Relaxed point defects in Mg2SiO4 (Pnma)

Each is one defect in a periodic cell, named by the atoms that it adds and removes. Nearby atoms may have rearranged, and its site needn't be the most stable one. Unless it was free, the lattice is the bulk crystal's, which may come from another functional.

P in place of one O atom (Mg32O63PSi16, charge -1), loosely relaxed in r2SCAN:
112
Lattice="0 -5.9744 -9.5041 0 5.9744 -9.5041 10.1835 -5.9744 0" pbc="T T T"
O 1.727 -0.331 -17.652
Si 0.937 -1.588 -16.976
Mg 5.094 -2.987 -16.636
Si 9.207 -4.495 -16.279
O 8.463 -5.785 -15.563
O 8.534 -3.175 -15.572
O 6.048 -1.504 -15.525
O 0.484 1.4 -15.487
O 0.926 -1.523 -15.358
O 5.637 -4.48 -15.329
O 3.427 -3.19 -15.323
O 3.527 0.136 -15.246
Si 4.137 -4.494 -14.622
Mg 2.828 -1.536 -14.261
Mg 10.09 -6.004 -14.245
Mg 7.358 -4.486 -14.227
Si 6.063 -1.494 -13.909
O 6.738 -6.175 -13.211
O 6.78 -2.792 -13.21
O 4.569 -1.509 -13.195
O 9.215 -4.475 -13.144
O 9.603 -7.477 -12.962
O 4.172 -4.493 -13.013
O 1.634 -0.173 -12.984
O 1.651 -2.767 -12.94
Si 0.923 -1.461 -12.255
Mg 7.884 -7.449 -11.853
Mg 5.074 -5.979 -11.885
Mg 2.284 -4.443 -11.893
Mg 5.165 -3.015 -11.907
Mg 5.118 -0.012 -11.863
Mg 2.263 1.504 -11.931
Mg 7.923 -1.483 -11.83
Si 9.21 -4.467 -11.531
O 0.508 -4.474 -10.891
O 8.47 -9.159 -10.85
O 6.02 -7.474 -10.774
O 8.51 -5.768 -10.825
O 8.512 -3.165 -10.818
O 6.068 -1.483 -10.785
O 0.532 1.527 -10.84
O 3.575 -3.153 -10.674
O 0.863 -1.397 -10.662
O 3.431 -5.744 -10.556
O 5.698 -4.514 -10.62
O 3.421 0.239 -10.599
O 3.444 2.825 -10.564
O 0.943 4.51 -10.6
O 5.642 1.493 -10.547
Si 4.2 -4.455 -9.868
Si 4.137 1.518 -9.857
Mg 2.859 -1.415 -9.641
Mg 10.03 -8.879 -9.55
Mg 2.836 -7.445 -9.534
Mg 0.087 -5.891 -9.462
Mg 10.18 -5.927 -9.485
Mg 7.352 -4.488 -9.45
Mg 10.156 -2.963 -9.524
Mg 7.362 1.465 -9.454
Si 6.061 -7.486 -9.156
Si 6.081 -1.484 -9.166
O 6.763 -2.784 -8.45
O 4.58 -1.432 -8.499
O 9.168 -10.486 -8.389
O 6.75 -8.794 -8.448
O 4.565 -7.476 -8.442
O 6.8 -6.208 -8.449
O 9.215 -4.439 -8.395
O 6.781 -0.194 -8.436
O 4.412 -4.55 -8.275
P 1.863 -3.097 -8.295
O 9.575 -7.374 -8.191
O 9.634 -1.484 -8.181
O 1.58 -0.095 -8.185
O 4.158 1.502 -8.242
O 1.611 3.09 -8.197
Si 0.93 -1.461 -7.472
Mg 4.973 -2.973 -7.162
Mg 5.1 0.005 -7.153
Mg 2.253 1.469 -7.161
Mg 7.926 -7.459 -7.083
Mg 5.196 -5.967 -7.13
Mg 7.889 -1.495 -7.097
Mg 2.241 -4.851 -6.883
Si 9.214 -4.463 -6.779
O 8.493 -5.749 -6.061
O 8.521 -3.154 -6.062
O 0.525 1.514 -6.055
O 5.979 -1.498 -6.031
O 5.688 -4.487 -5.795
O 0.865 -1.416 -5.822
O 3.433 0.184 -5.832
O 3.478 -3.221 -5.697
Si 4.222 -4.503 -5.05
Mg 10.18 -8.949 -4.758
Mg 2.789 -1.505 -4.816
Mg 10.162 -5.956 -4.741
Mg 7.378 -4.466 -4.714
Mg 10.168 -2.995 -4.745
Si 6.015 -1.496 -4.415
O 6.762 -6.168 -3.694
O 9.207 -4.476 -3.661
O 6.731 -2.789 -3.699
O 4.525 -1.49 -3.688
O 9.636 -7.453 -3.409
O 4.21 -4.51 -3.437
O 1.656 -2.776 -3.43
O 1.663 -0.17 -3.428
Si 0.959 -1.467 -2.716
Mg 5.101 -2.985 -2.372
Si 9.194 -4.491 -2.044
O 8.498 -5.778 -1.315

P in place of one O atom (Mg32O63PSi16, charge +1), loosely relaxed in r2SCAN:
112
Lattice="0 -5.9744 -9.5041 0 5.9744 -9.5041 10.1835 -5.9744 0" pbc="T T T"
O 1.719 -0.341 -17.663
Si 0.927 -1.592 -16.978
Mg 5.102 -2.983 -16.623
Si 9.206 -4.508 -16.31
O 8.499 -5.795 -15.572
O 8.541 -3.195 -15.586
O 0.535 1.446 -15.611
O 6.076 -1.519 -15.518
O 0.93 -1.534 -15.358
O 5.628 -4.465 -15.282
O 3.422 -3.178 -15.309
O 3.56 0.113 -15.2
Si 4.124 -4.472 -14.585
Mg 10.144 -6.006 -14.271
Mg 7.381 -4.481 -14.236
Mg 2.843 -1.536 -14.243
Si 6.086 -1.484 -13.906
O 6.713 -6.12 -13.184
O 9.245 -4.495 -13.17
O 6.818 -2.783 -13.207
O 4.592 -1.524 -13.176
O 4.121 -4.436 -12.95
O 1.658 -0.186 -12.974
O 9.631 -7.485 -12.946
O 1.689 -2.784 -12.891
Si 0.945 -1.468 -12.24
Mg 2.169 -4.559 -11.967
Mg 5.261 -3.009 -11.964
Mg 7.874 -7.441 -11.882
Mg 5.021 -5.953 -11.857
Mg 7.935 -1.496 -11.85
Mg 5.138 0.024 -11.87
Mg 2.272 1.513 -11.944
Si 9.207 -4.478 -11.555
O 8.42 -9.187 -10.904
O 0.465 -4.503 -10.924
O 0.524 1.517 -10.852
O 5.999 -7.412 -10.772
O 8.494 -5.774 -10.836
O 8.477 -3.19 -10.836
O 5.975 -1.502 -10.762
O 8.468 0.168 -10.833
O 0.902 -1.405 -10.629
O 3.446 0.308 -10.624
O 5.656 1.536 -10.554
O 3.454 2.87 -10.57
O 0.92 4.49 -10.632
O 3.357 -5.717 -10.531
O 5.476 -4.341 -10.531
O 3.043 -3.182 -9.913
Si 4.161 1.581 -9.862
Si 4.077 -4.522 -9.687
Mg 9.915 -8.883 -9.643
Mg 2.851 -1.142 -9.554
Mg 2.806 -7.483 -9.514
Mg 0.039 -5.929 -9.492
Mg 10.147 -5.922 -9.519
Mg 7.343 -4.459 -9.45
Mg 10.149 -2.975 -9.533
Mg 7.339 1.458 -9.461
Si 6.057 -7.464 -9.155
Si 6.026 -1.49 -9.141
P 1.831 -3.307 -8.559
O 6.775 -8.764 -8.459
O 6.792 -6.173 -8.458
O 9.165 -10.472 -8.42
O 4.566 -7.468 -8.433
O 9.226 -4.468 -8.41
O 6.725 -2.789 -8.431
O 4.522 -1.458 -8.439
O 6.735 -0.195 -8.437
O 9.662 -7.453 -8.203
O 9.623 -1.496 -8.19
O 1.669 -0.121 -8.236
O 4.166 1.512 -8.245
O 1.605 3.086 -8.206
O 4.325 -4.618 -8.116
Si 1.005 -1.447 -7.542
Mg 7.942 -7.487 -7.092
Mg 5.236 -6.002 -7.064
Mg 5.076 -2.993 -7.091
Mg 7.895 -1.504 -7.091
Mg 5.099 0.022 -7.116
Mg 2.279 1.51 -7.144
Mg 2.356 -4.888 -6.909
Si 9.223 -4.485 -6.791
O 8.522 -5.792 -6.091
O 8.526 -3.182 -6.075
O 0.541 1.477 -6.078
O 5.997 -1.472 -6.016
O 0.962 -1.52 -5.923
O 5.704 -4.479 -5.768
O 3.427 0.202 -5.8
O 3.466 -3.248 -5.749
Si 4.228 -4.499 -5.038
Mg 10.168 -6.005 -4.792
Mg 0.011 -3.012 -4.786
Mg 2.82 -1.529 -4.81
Mg 7.39 -4.448 -4.708
Mg 10.176 -3.011 -4.749
Si 6.019 -1.451 -4.4
O 6.768 -6.156 -3.686
O 9.211 -4.509 -3.696
O 6.744 -2.745 -3.698
O 4.522 -1.461 -3.686
O 9.634 -7.488 -3.463
O 1.655 -2.809 -3.461
O 1.654 -0.225 -3.481
O 4.216 -4.472 -3.432
Si 0.946 -1.513 -2.747
Mg 5.113 -2.951 -2.378
Si 9.152 -4.527 -2.082

P in place of one O atom (Mg32O63PSi16, charge +3), loosely relaxed in r2SCAN:
112
Lattice="0 -5.9744 -9.5041 0 5.9744 -9.5041 10.1835 -5.9744 0" pbc="T T T"
O 1.56 -0.415 -17.809
Si 0.851 -1.653 -17.008
Mg 5.046 -2.922 -16.612
Si 9.21 -4.433 -16.323
O 8.675 -5.765 -15.591
O 8.52 -3.178 -15.563
O 6.099 -1.474 -15.528
O 0.913 -1.513 -15.393
O 5.623 -4.439 -15.302
O 3.408 -3.165 -15.328
O 3.555 0.107 -15.342
Si 4.121 -4.452 -14.598
Mg 2.815 -1.548 -14.262
Mg 10.174 -6.031 -14.224
Mg 7.331 -4.441 -14.186
Mg 10.045 -2.902 -14.152
Si 6.064 -1.451 -13.908
O 6.731 -6.128 -13.214
O 9.268 -4.502 -13.183
O 6.783 -2.736 -13.192
O 4.553 -1.482 -13.221
O 4.124 -4.463 -12.976
O 1.655 -0.209 -12.959
O 9.638 -7.491 -12.908
O 1.668 -2.802 -12.929
Si 0.959 -1.508 -12.218
Mg 7.869 -7.458 -11.863
Mg 5.087 -5.947 -11.911
Mg 2.245 -4.452 -11.861
Mg 5.108 -2.951 -11.926
Mg 5.077 0.045 -11.919
Mg 2.236 1.521 -11.945
Mg 7.875 -1.5 -11.8
Si 9.238 -4.529 -11.557
O 8.52 -3.227 -10.859
O 8.432 -9.159 -10.837
O 5.935 -7.43 -10.773
O 8.546 -5.829 -10.84
O 0.486 -4.458 -10.815
O 6.007 -1.444 -10.794
O 0.549 1.453 -10.839
O 5.692 -4.443 -10.669
O 0.968 -1.528 -10.581
O 3.418 0.262 -10.625
O 5.615 1.531 -10.611
O 3.422 2.827 -10.616
O 0.859 4.449 -10.607
O 3.453 -3.131 -10.481
O 3.427 -5.718 -10.428
Si 4.26 -4.415 -9.877
Si 4.131 1.542 -9.885
Mg 2.924 -1.347 -9.664
Mg 10.004 -8.917 -9.64
Mg 7.399 -4.461 -9.542
Mg 10.122 -3.04 -9.541
Mg 0.028 -0.022 -9.504
Mg 10.111 -0.038 -9.51
Mg 7.288 1.528 -9.505
Si 5.989 -7.423 -9.162
Si 6.072 -1.431 -9.183
O 6.66 -8.745 -8.453
O 6.867 -6.192 -8.51
O 6.805 -2.734 -8.496
O 4.562 -1.463 -8.458
O 9.298 -10.404 -8.414
O 4.493 -7.295 -8.382
O 9.246 -4.539 -8.412
O 6.753 -0.132 -8.445
O 4.532 -4.468 -8.264
O 4.138 1.536 -8.267
O 9.757 -7.602 -8.15
O 9.551 -1.578 -8.206
O 1.773 -0.378 -8.167
O 1.574 3.034 -8.209
Mg 3.193 -5.772 -7.741
Si 0.974 -1.489 -7.303
Mg 5.247 -2.904 -7.201
Mg 7.938 -7.523 -7.125
Mg 7.908 -1.474 -7.091
Mg 5.092 0.065 -7.147
Mg 2.271 1.463 -7.148
Mg 5.696 -5.79 -6.998
P 1.942 -3.633 -7.029
Si 9.185 -4.482 -6.795
O 8.406 -5.762 -6.112
O 0.642 -4.237 -6.14
O 8.491 -3.177 -6.076
O 0.498 1.457 -6.078
O 6.032 -1.438 -6.045
O 5.554 -4.253 -5.76
O 3.087 -3.232 -5.847
O 3.411 0.22 -5.813
O 0.835 -1.371 -5.713
Si 4.058 -4.504 -5.127
Mg 10.074 -5.911 -4.691
Mg 7.358 -4.377 -4.651
Mg 10.181 -3.001 -4.745
Mg 2.74 -1.31 -4.659
Si 6.031 -1.449 -4.426
O 4.513 -1.476 -3.752
O 6.703 -6.081 -3.725
O 6.731 -2.731 -3.682
O 9.197 -4.448 -3.641
O 4.055 -4.424 -3.535
O 9.563 -7.402 -3.394
O 1.589 -2.75 -3.441
O 1.617 -0.151 -3.359
Si 0.883 -1.464 -2.706
Mg 5.066 -2.95 -2.41
Si 9.17 -4.489 -2.028
O 8.477 -5.779 -1.3
Mg 2.695 -1.602 -0.184

P in place of one O atom (Mg32O63PSi16, atomic moments summing to 0.5 μB), loosely relaxed in r2SCAN:
112
Lattice="0 -5.9744 -9.5041 0 5.9744 -9.5041 10.1835 -5.9744 0" pbc="T T T"
O 1.704 -0.318 -17.663
Si 0.925 -1.583 -16.982
Mg 5.098 -2.988 -16.631
Si 9.205 -4.485 -16.276
O 8.466 -5.779 -15.583
O 8.533 -3.169 -15.57
O 6.048 -1.505 -15.521
O 0.491 1.426 -15.498
O 0.924 -1.51 -15.364
O 5.633 -4.484 -15.322
O 3.425 -3.19 -15.322
O 3.542 0.127 -15.235
Si 4.134 -4.493 -14.614
Mg 2.836 -1.542 -14.257
Mg 10.09 -5.999 -14.249
Mg 7.348 -4.479 -14.22
Mg 10.17 -2.975 -14.244
Si 6.062 -1.494 -13.904
O 6.742 -6.17 -13.21
O 6.774 -2.793 -13.199
O 4.567 -1.507 -13.187
O 9.214 -4.479 -13.148
O 9.607 -7.476 -12.959
O 4.163 -4.487 -13.001
O 1.637 -0.171 -12.985
O 1.655 -2.769 -12.939
Si 0.929 -1.46 -12.265
Mg 7.877 -7.444 -11.865
Mg 5.078 -5.978 -11.888
Mg 2.278 -4.456 -11.9
Mg 5.146 -3.008 -11.9
Mg 5.123 0.003 -11.872
Mg 2.27 1.515 -11.94
Mg 7.914 -1.493 -11.826
Si 9.212 -4.474 -11.533
O 8.453 -9.162 -10.865
O 0.502 -4.456 -10.871
O 6.024 -7.466 -10.775
O 8.524 -5.781 -10.822
O 8.509 -3.178 -10.815
O 6.038 -1.485 -10.777
O 0.538 1.523 -10.845
O 0.885 -1.406 -10.66
O 3.43 -5.749 -10.554
O 5.691 -4.508 -10.607
O 3.541 -3.157 -10.624
O 3.425 0.254 -10.611
O 5.643 1.503 -10.551
O 3.444 2.834 -10.567
O 0.938 4.504 -10.6
Si 4.201 -4.471 -9.865
Si 4.14 1.531 -9.86
Mg 2.846 -1.387 -9.708
Mg 10.001 -8.852 -9.63
Mg 2.833 -7.449 -9.536
Mg 0.054 -5.923 -9.483
Mg 7.363 -4.486 -9.456
Mg 10.157 -2.97 -9.528
Mg 0.009 0.053 -9.499
Mg 7.351 1.467 -9.457
Si 6.063 -7.481 -9.158
Si 6.043 -1.494 -9.161
O 4.529 -1.477 -8.48
O 9.239 -10.439 -8.393
O 6.764 -8.785 -8.448
O 4.567 -7.471 -8.441
O 6.8 -6.199 -8.447
O 9.233 -4.462 -8.397
O 6.747 -2.787 -8.447
O 6.74 -0.195 -8.439
O 4.346 -4.524 -8.258
P 1.852 -3.145 -8.275
O 9.629 -7.429 -8.19
O 9.62 -1.489 -8.189
O 1.631 -0.117 -8.195
O 4.156 1.503 -8.244
O 1.609 3.099 -8.2
Si 0.94 -1.404 -7.435
Mg 2.269 1.495 -7.157
Mg 7.919 -7.463 -7.079
Mg 5.189 -5.973 -7.129
Mg 5.061 -2.995 -7.134
Mg 7.885 -1.497 -7.1
Mg 5.08 0 -7.144
Mg 2.245 -4.91 -6.847
Si 9.221 -4.469 -6.78
O 8.51 -5.765 -6.068
O 8.523 -3.163 -6.069
O 0.535 1.507 -6.062
O 5.992 -1.496 -6.032
O 5.693 -4.485 -5.801
O 0.885 -1.414 -5.81
O 3.426 0.184 -5.825
O 3.473 -3.223 -5.737
Si 4.223 -4.495 -5.057
Mg 10.172 -2.995 -4.75
Mg 2.806 -1.504 -4.789
Mg 10.165 -5.952 -4.729
Mg 7.382 -4.471 -4.71
Si 6.025 -1.492 -4.416
O 6.763 -6.166 -3.69
O 9.216 -4.48 -3.661
O 6.738 -2.787 -3.704
O 4.533 -1.488 -3.692
O 9.633 -7.454 -3.407
O 4.209 -4.489 -3.447
O 1.657 -2.774 -3.436
O 1.659 -0.171 -3.421
Si 0.956 -1.471 -2.714
Mg 5.107 -2.976 -2.372
Si 9.189 -4.494 -2.047
O 8.502 -5.781 -1.306

P in place of one O atom (Mg32O63PSi16, charge +2, atomic moments summing to 0.6 μB), loosely relaxed in r2SCAN:
112
Lattice="0 -5.9744 -9.5041 0 5.9744 -9.5041 10.1835 -5.9744 0" pbc="T T T"
O 1.691 -0.341 -17.681
Si 0.913 -1.6 -16.981
Mg 5.1 -2.979 -16.623
Si 9.219 -4.502 -16.307
O 8.51 -5.791 -15.587
O 8.553 -3.189 -15.592
O 0.546 1.45 -15.605
O 6.078 -1.516 -15.521
O 0.931 -1.525 -15.36
O 5.63 -4.463 -15.285
O 3.421 -3.179 -15.308
O 3.568 0.094 -15.19
Si 4.127 -4.474 -14.587
Mg 10.139 -6.015 -14.253
Mg 0.007 2.955 -14.279
Mg 7.379 -4.478 -14.242
Mg 2.852 -1.55 -14.223
Si 6.091 -1.479 -13.909
O 6.714 -6.119 -13.191
O 9.242 -4.503 -13.175
O 6.829 -2.777 -13.215
O 4.6 -1.525 -13.174
O 4.123 -4.439 -12.951
O 9.639 -7.499 -12.921
O 1.698 -2.797 -12.873
O 1.661 -0.201 -12.945
Si 0.952 -1.486 -12.217
Mg 2.159 -4.579 -11.992
Mg 5.279 -3.011 -11.977
Mg 2.277 1.519 -11.952
Mg 7.864 -7.437 -11.891
Mg 5.023 -5.957 -11.876
Mg 7.938 -1.495 -11.853
Mg 5.138 0.034 -11.883
Si 9.205 -4.483 -11.56
O 8.394 -9.192 -10.91
O 0.476 -4.448 -10.856
O 0.525 1.513 -10.86
O 5.994 -7.4 -10.778
O 8.5 -5.782 -10.835
O 8.474 -3.198 -10.838
O 5.971 -1.5 -10.765
O 0.915 -1.452 -10.588
O 3.449 0.328 -10.639
O 5.66 1.544 -10.566
O 3.457 2.883 -10.579
O 0.915 4.484 -10.636
O 3.336 -5.708 -10.542
O 5.463 -4.333 -10.521
Si 4.168 1.597 -9.871
O 3.004 -3.181 -9.846
Si 4.082 -4.553 -9.686
Mg 9.834 -8.857 -9.645
Mg 2.868 -1.089 -9.555
Mg 2.795 -7.494 -9.518
Mg 0.008 -5.965 -9.502
Mg 10.145 -5.908 -9.538
Mg 10.147 -2.983 -9.538
Mg 7.327 1.458 -9.465
Mg 7.354 -4.455 -9.447
Si 6.054 -7.455 -9.161
Si 6.024 -1.491 -9.146
O 6.786 -8.751 -8.465
O 6.78 -6.159 -8.458
P 1.926 -3.301 -8.538
O 9.225 -10.437 -8.424
O 4.562 -7.461 -8.438
O 9.231 -4.478 -8.408
O 6.717 -2.792 -8.433
O 4.513 -1.465 -8.439
O 6.734 -0.195 -8.442
O 4.167 1.515 -8.254
O 9.674 -7.469 -8.216
O 9.61 -1.509 -8.191
O 1.671 -0.106 -8.238
O 1.603 3.087 -8.21
O 4.262 -4.616 -8.105
Si 0.976 -1.386 -7.526
Mg 7.923 -7.485 -7.079
Mg 5.229 -6.005 -7.062
Mg 5.106 -2.994 -7.089
Mg 7.893 -1.507 -7.087
Mg 5.103 0.028 -7.117
Mg 2.289 1.533 -7.135
Mg 2.318 -4.988 -6.869
Si 9.226 -4.486 -6.788
O 8.535 -5.802 -6.092
O 8.53 -3.187 -6.069
O 0.546 1.471 -6.077
O 6.004 -1.471 -6.026
O 0.979 -1.531 -5.931
O 5.696 -4.469 -5.777
O 3.43 -3.263 -5.802
O 3.426 0.202 -5.805
Si 4.216 -4.496 -5.055
Mg 10.163 -6.003 -4.778
Mg 2.827 -1.53 -4.808
Mg 7.39 -4.444 -4.703
Mg 10.182 -3.011 -4.746
Si 6.025 -1.451 -4.411
O 6.775 -6.15 -3.689
O 9.241 -4.51 -3.677
O 6.75 -2.742 -3.705
O 4.525 -1.465 -3.702
O 9.633 -7.498 -3.469
O 4.207 -4.453 -3.451
O 1.657 -2.811 -3.471
O 1.644 -0.23 -3.483
Si 0.942 -1.523 -2.75
Mg 5.116 -2.946 -2.388
Si 9.165 -4.518 -2.067
O 8.498 -5.809 -1.319

In in place of one Si atom (InMg32O64Si15, charge -1), relaxed in r2SCAN:
112
Lattice="0 -5.9744 -9.5041 0 5.9744 -9.5041 10.1835 -5.9744 0" pbc="T T T"
O 1.606 -0.186 -17.757
Si 0.934 -1.475 -16.991
Mg 5.09 -2.967 -16.614
Si 9.229 -4.482 -16.285
O 8.524 -5.779 -15.567
O 8.525 -3.184 -15.567
O 3.326 -0.034 -15.6
O 0.55 1.492 -15.591
O 6.042 -1.5 -15.519
O 0.879 -1.492 -15.375
O 5.648 -4.482 -15.297
O 3.433 -3.19 -15.309
Si 4.145 -4.481 -14.605
Mg 2.812 -1.507 -14.369
Mg 0.01 0.005 -14.266
Mg 7.366 -4.481 -14.215
Si 6.041 -1.468 -13.905
O 6.744 -6.185 -13.191
O 6.744 -2.778 -13.192
O 4.537 -1.461 -13.203
O 9.253 -4.482 -13.147
O 4.164 -4.482 -12.989
O 1.659 -2.788 -12.959
O 9.643 -7.458 -12.94
O 1.671 -0.175 -12.946
O 4.146 1.493 -12.543
Si 0.967 -1.482 -12.244
Mg 5.093 -5.986 -11.897
Mg 2.269 -4.482 -11.941
Mg 5.093 -2.978 -11.897
Mg 7.914 -7.465 -11.849
Mg 7.914 -1.498 -11.849
Mg 5.113 -0.006 -11.778
Mg 2.287 1.491 -11.806
Si 9.228 -4.482 -11.529
O 8.518 -9.155 -10.826
O 6.046 -7.465 -10.769
O 8.524 -5.783 -10.823
O 0.538 -4.482 -10.843
O 8.525 -3.181 -10.824
O 6.046 -1.496 -10.769
O 0.539 1.492 -10.809
O 3.434 -5.787 -10.604
O 5.647 -4.482 -10.595
O 3.434 -3.178 -10.603
O 0.929 -1.486 -10.628
O 0.929 4.471 -10.628
O 3.414 0.177 -10.429
O 5.651 1.492 -10.422
O 3.414 2.808 -10.428
Si 4.141 -4.483 -9.898
Si 4.131 1.492 -9.769
Mg 10.169 -8.959 -9.524
Mg 2.818 -7.444 -9.511
Mg 7.36 -4.481 -9.453
Mg 2.818 -1.521 -9.511
Mg -0.001 -0.006 -9.498
Mg 10.169 -0.006 -9.524
Mg -0.001 2.99 -9.499
Mg 7.378 1.494 -9.418
Si 6.069 -7.47 -9.148
Si 6.07 -1.491 -9.149
O 4.569 -7.469 -8.463
O 6.783 -6.173 -8.463
O 6.784 -2.79 -8.464
O 4.57 -1.494 -8.464
O 9.241 -10.457 -8.4
O 6.773 -8.762 -8.421
O 9.266 -4.483 -8.396
O 6.774 -0.2 -8.421
O 4.156 -4.482 -8.3
O 1.605 -2.805 -8.253
O 9.616 -7.47 -8.2
O 9.616 -1.494 -8.2
O 1.647 -0.206 -8.169
O 4.159 1.492 -8.153
O 1.646 3.189 -8.169
Si 0.935 -1.515 -7.486
Mg 2.302 -4.483 -7.227
Mg 2.278 1.492 -7.156
Mg 7.907 -7.457 -7.08
Mg 5.082 -5.954 -7.145
Mg 5.084 -3.009 -7.148
Mg 7.907 -1.507 -7.08
Mg 5.09 -0.023 -7.11
Si 9.249 -4.482 -6.778
O 8.56 -5.79 -6.07
O 8.56 -3.174 -6.07
O 3.328 -2.95 -6.099
O 0.564 1.492 -6.063
O 5.831 -4.481 -6.028
O 6.043 -1.488 -6.015
O 0.879 -1.497 -5.871
O 3.433 0.202 -5.805
In 4.044 -4.477 -4.968
Mg 2.811 -1.479 -4.866
Mg 10.178 -5.981 -4.757
Mg 7.353 -4.482 -4.776
Mg 0.01 -2.995 -4.762
Mg 10.178 -2.984 -4.757
Si 6.041 -1.52 -4.401
O 6.752 -6.149 -3.685
O 9.25 -4.483 -3.653
O 6.752 -2.814 -3.685
O 4.538 -1.528 -3.7
O 1.66 -0.202 -3.456
O 9.643 -7.481 -3.435
O 1.671 -2.815 -3.442
Si 0.968 -1.508 -2.74
Mg 5.113 -2.982 -2.273
Si 9.217 -4.482 -2.038
O 8.518 -5.783 -1.322

In in place of one Si atom (InMg32O64Si15, charge +1), loosely relaxed in r2SCAN:
112
Lattice="0 -5.9744 -9.5041 0 5.9744 -9.5041 10.1835 -5.9744 0" pbc="T T T"
O 1.607 -0.201 -17.781
Si 0.941 -1.485 -16.995
Mg 5.114 -2.989 -16.66
Si 9.238 -4.48 -16.299
O 8.522 -5.773 -15.588
O 8.523 -3.186 -15.588
O 0.571 1.493 -15.552
O 6.028 -1.488 -15.526
O 3.202 -0.005 -15.54
O 3.453 -3.206 -15.376
O 0.867 -1.495 -15.375
O 5.661 -4.481 -15.344
Si 4.167 -4.481 -14.639
Mg 2.863 -1.604 -14.407
Mg 10.079 -5.995 -14.283
Mg 0.008 -2.971 -14.255
Mg 10.08 -2.967 -14.284
Mg 7.349 -4.48 -14.234
Si 6.085 -1.511 -13.912
O 6.746 -6.125 -13.206
O 6.745 -2.836 -13.206
O 4.573 -1.464 -13.219
O 9.231 -4.481 -13.123
O 4.156 -4.481 -13.02
O 1.739 -2.692 -12.965
O 9.697 -7.413 -12.925
O 1.704 -0.017 -12.931
Si 1.017 -1.41 -12.249
Mg 5.105 -5.971 -11.888
Mg 2.315 -4.482 -11.925
Mg 5.105 -2.99 -11.888
Mg 5.241 -0.027 -11.913
Mg 7.935 -7.454 -11.825
Mg 7.934 -1.508 -11.826
Si 9.139 -4.481 -11.504
Mg 2.116 1.494 -11.5
O 8.567 -9.154 -10.824
O 6.037 -7.444 -10.757
O 8.464 -5.789 -10.796
O 0.595 -4.482 -10.842
O 8.464 -3.173 -10.795
O 6.036 -1.517 -10.757
O 0.424 1.494 -10.718
O 3.449 -5.775 -10.563
O 5.658 -4.481 -10.573
O 3.448 -3.186 -10.563
O 0.977 -1.408 -10.639
O 3.488 0.22 -10.643
O 5.714 1.494 -10.626
O 3.488 2.769 -10.642
O 0.976 4.396 -10.64
Si 4.174 -4.481 -9.852
Si 4.234 1.494 -9.899
Mg 2.825 -7.465 -9.545
Mg 10.102 -5.98 -9.457
Mg 0.007 -2.965 -9.534
Mg 10.102 -2.982 -9.457
Mg 2.825 -1.496 -9.546
Mg 7.318 -4.481 -9.402
Mg 7.405 1.493 -9.449
Si 6.035 -7.437 -9.134
Si 6.034 -1.524 -9.134
O 6.756 -8.755 -8.457
O 4.528 -7.481 -8.452
O 4.527 -1.479 -8.452
O 6.756 -0.207 -8.457
O 9.283 -10.455 -8.406
O 6.716 -6.147 -8.388
O 9.204 -4.481 -8.358
O 6.714 -2.814 -8.387
O 1.607 -2.787 -8.277
O 4.205 1.494 -8.293
O 9.613 -7.465 -8.192
O 4.203 -4.48 -8.226
O 9.612 -1.496 -8.191
O 1.653 -0.195 -8.194
O 1.653 3.182 -8.193
Si 0.942 -1.502 -7.491
Mg 2.276 -4.482 -7.408
Mg 5.114 0.003 -7.156
Mg 2.271 1.493 -7.189
Mg 7.892 -7.441 -7.089
Mg 7.892 -1.52 -7.088
Mg 4.924 -6.006 -6.999
Mg 4.923 -2.955 -6.999
Si 9.212 -4.481 -6.743
O 0.544 1.493 -6.061
O 8.504 -5.776 -6.025
O 8.505 -3.186 -6.026
O 3.201 -2.984 -6.035
O 6.028 -1.498 -6.021
O 0.867 -1.492 -5.872
O 3.453 0.219 -5.872
O 5.514 -4.481 -5.277
Mg 2.864 -1.384 -4.903
Mg 0.008 -0.017 -4.751
In 2.885 -4.483 -4.737
Mg 7.431 -4.48 -4.595
Si 6.085 -1.475 -4.408
O 4.819 -4.481 -3.917
O 6.882 -6.257 -3.662
O 6.883 -2.704 -3.661
O 4.574 -1.522 -3.714
O 9.316 -4.482 -3.637
O 1.739 -0.296 -3.462
O 9.697 -7.523 -3.421
O 1.704 -2.972 -3.427
Si 1.018 -1.578 -2.746
Mg 5.241 -2.959 -2.409
Si 9.274 -4.481 -2.022
O 8.567 -5.783 -1.32
Mg 0.007 -0.023 -0.03
